Relaxed structures: PtNO2F6

In PtNO2F6, every N atom was replaced by P or As. Each began in the structure of PtNO2F6, and the atoms and the lattice relaxed within its symmetry.

PtNO2F6 (Cmmm), spin-polarized, relaxed in vdW-DF2 (VASP):
{"group": "Cmmm", "cell": {"a": 6.719, "b": 7.109, "c": 5.624}, "sites": [["F", "4g", 0.2088, 0.5, 0], ["F", "8n", 0, 0.1917, 0.251], ["N", "2c", 0, 0.5, 0.5], ["O", "4h", 0.1701, 0.5, 0.5], ["Pt", "2a", 0, 0, 0]]}

PtNO2F6 (Cmmm), spin-polarized, relaxed in r2SCAN+rVV10 (our DFT code):
{"group": "Cmmm", "cell": {"a": 6.525, "b": 6.856, "c": 5.529}, "sites": [["F", "4g", 0.2114, 0.5, 0], ["F", "8n", 0, 0.1931, 0.247], ["N", "2c", 0, 0.5, 0.5], ["O", "4h", 0.1709, 0.5, 0.5], ["Pt", "2a", 0, 0, 0]]}

PtPO2F6 (Cmmm), spin-polarized, unstable to distortion according to a learned potential, relaxed in rVV10 (our DFT code) (doubtful: two programs disagree under rVV10):
{"group": "Cmmm", "cell": {"a": 5.89, "b": 7.683, "c": 5.827}, "sites": [["F", "4i", 0, 0.248, 0], ["F", "8o", 0.2313, 0, 0.2412], ["O", "4j", 0, 0.3098, 0.5], ["P", "2c", 0, 0.5, 0.5], ["Pt", "2a", 0, 0, 0]]}

PtPO2F6 (Cmmm), spin-polarized, unstable to distortion according to a learned potential, relaxed in r2SCAN+rVV10 (our DFT code):
{"group": "Cmmm", "cell": {"a": 5.764, "b": 7.546, "c": 5.681}, "sites": [["F", "4i", 0, 0.2476, 0], ["F", "8o", 0.231, 0, 0.244], ["O", "4j", 0, 0.3085, 0.5], ["P", "2c", 0, 0.5, 0.5], ["Pt", "2a", 0, 0, 0]]}

PtPO2F6 (Cmmm), spin-polarized, unstable to distortion according to a learned potential, relaxed in HSE06+D3(BJ) (our DFT code):
{"group": "Cmmm", "cell": {"a": 5.789, "b": 8.089, "c": 5.709}, "sites": [["F", "4i", 0, 0.228, 0], ["F", "8o", 0.2305, 0, 0.2383], ["O", "4j", 0, 0.3228, 0.5], ["P", "2c", 0, 0.5, 0.5], ["Pt", "2a", 0, 0, 0]]}

PtAsO2F6 (Cmmm), spin-polarized, unstable to distortion according to a learned potential, relaxed in rVV10 (our DFT code) (doubtful: two programs disagree under rVV10):
{"group": "Cmmm", "cell": {"a": 5.986, "b": 7.697, "c": 5.847}, "sites": [["As", "2c", 0, 0.5, 0.5], ["F", "4i", 0, 0.2481, 0], ["F", "8o", 0.2285, 0, 0.2405], ["O", "4j", 0, 0.2893, 0.5], ["Pt", "2a", 0, 0, 0]]}

PtAsO2F6 (Cmmm), spin-polarized, unstable to distortion according to a learned potential, relaxed in vdW-DF2 (VASP):
{"group": "Cmmm", "cell": {"a": 6.098, "b": 7.81, "c": 5.942}, "sites": [["As", "2c", 0, 0.5, 0.5], ["F", "4i", 0, 0.2483, 0], ["F", "8o", 0.2275, 0, 0.2403], ["O", "4j", 0, 0.2893, 0.5], ["Pt", "2a", 0, 0, 0]]}

PtAsO2F6 (Cmmm), spin-polarized, unstable to distortion according to a learned potential, relaxed in r2SCAN+rVV10 (our DFT code):
{"group": "Cmmm", "cell": {"a": 5.814, "b": 7.582, "c": 5.696}, "sites": [["As", "2c", 0, 0.5, 0.5], ["F", "4i", 0, 0.2473, 0], ["F", "8o", 0.2309, 0, 0.243], ["O", "4j", 0, 0.2895, 0.5], ["Pt", "2a", 0, 0, 0]]}

PtAsO2F6 (Cmmm), spin-polarized, unstable to distortion according to a learned potential, relaxed in HSE06+D3(BJ) (our DFT code):
{"group": "Cmmm", "cell": {"a": 5.899, "b": 8.023, "c": 5.792}, "sites": [["As", "2c", 0, 0.5, 0.5], ["F", "4i", 0, 0.23, 0], ["F", "8o", 0.2269, 0, 0.2342], ["O", "4j", 0, 0.3038, 0.5], ["Pt", "2a", 0, 0, 0]]}
